Relaxed structures from a DFT study of gaseous Hf(EtCp)(NMe2); name: (dimethylamido)(ethylcyclopentadienyl)hafnium

They can include metastable forms and fragments. An ion may have rearranged or come apart. Learned potentials proposed many of the starting structures.

The neutral form of Hf(EtCp)(NMe2) (9 C, 15 H, 1 Hf and 1 N atoms, singlet), relaxed in ωB97X-D3(BJ):
26
pbc="F F F"
Hf -0.737 0.67 0.047
C 0.033 -0.183 -2.178
C -0.249 -1.336 -1.392
C 0.731 -2.391 -0.936
C 2.171 -1.898 -0.795
C -1.652 -1.363 -1.18
C -2.23 -0.246 -1.83
C -1.191 0.484 -2.451
H 1.017 0.121 -2.536
H 0.382 -2.808 0.023
H 0.701 -3.226 -1.659
H 2.238 -1.061 -0.081
H 2.574 -1.548 -1.758
H 2.828 -2.704 -0.434
H -2.189 -2.124 -0.612
H -3.29 0.011 -1.842
H -1.307 1.396 -3.035
C 1.055 1.415 2.528
N -0.17 1.594 1.775
C -1.043 2.573 2.404
H 1.709 0.672 2.042
H 0.854 1.059 3.559
H 1.627 2.361 2.609
H -0.558 3.567 2.474
H -1.975 2.702 1.828
H -1.329 2.265 3.429

The cation of Hf(EtCp)(NMe2) (9 C, 15 H, 1 Hf and 1 N atoms, charge +1, doublet), relaxed in ωB97X-D3(BJ):
26
pbc="F F F"
Hf -0.136 -0.131 0.322
C 1.05 -0.865 -1.622
C -0.348 -0.917 -1.897
C -1.208 -2.151 -1.738
C -1.542 -2.323 -0.245
C -0.844 0.42 -1.896
C 0.253 1.292 -1.64
C 1.414 0.505 -1.472
H 1.73 -1.717 -1.564
H -2.14 -2.058 -2.315
H -0.683 -3.046 -2.103
H -2.138 -1.461 0.153
H -0.622 -2.49 0.373
H -2.168 -3.2 -0.027
H -1.874 0.728 -2.087
H 0.202 2.379 -1.581
H 2.416 0.877 -1.259
C 1.408 2.43 1.692
N 0.612 1.229 1.543
C 0.071 0.701 2.788
H 1.771 2.754 0.708
H 2.281 2.252 2.344
H 0.813 3.251 2.13
H -0.631 1.392 3.287
H -0.539 -0.234 2.603
H 0.85 0.384 3.504

The anion of Hf(EtCp)(NMe2) (9 C, 15 H, 1 Hf and 1 N atoms, charge -1, doublet), relaxed in ωB97X-D3(BJ):
26
pbc="F F F"
Hf -0.386 0.668 0.175
C 0.522 -0.225 -2.08
C -0.135 -1.33 -1.498
C 0.482 -2.638 -1.066
C 2.004 -2.684 -1.181
C -1.506 -0.993 -1.353
C -1.705 0.323 -1.883
C -0.436 0.799 -2.328
H 1.589 -0.159 -2.288
H 0.189 -2.832 -0.019
H 0.042 -3.456 -1.668
H 2.456 -1.882 -0.575
H 2.333 -2.547 -2.225
H 2.4 -3.65 -0.826
H -2.278 -1.653 -0.956
H -2.66 0.838 -1.982
H -0.234 1.76 -2.801
C 0.829 2.452 2.447
N -0.329 1.733 1.977
C -1.428 1.852 2.901
H 1.662 2.358 1.73
H 1.194 2.07 3.428
H 0.624 3.54 2.58
H -1.738 2.913 3.053
H -2.309 1.301 2.53
H -1.182 1.442 3.907
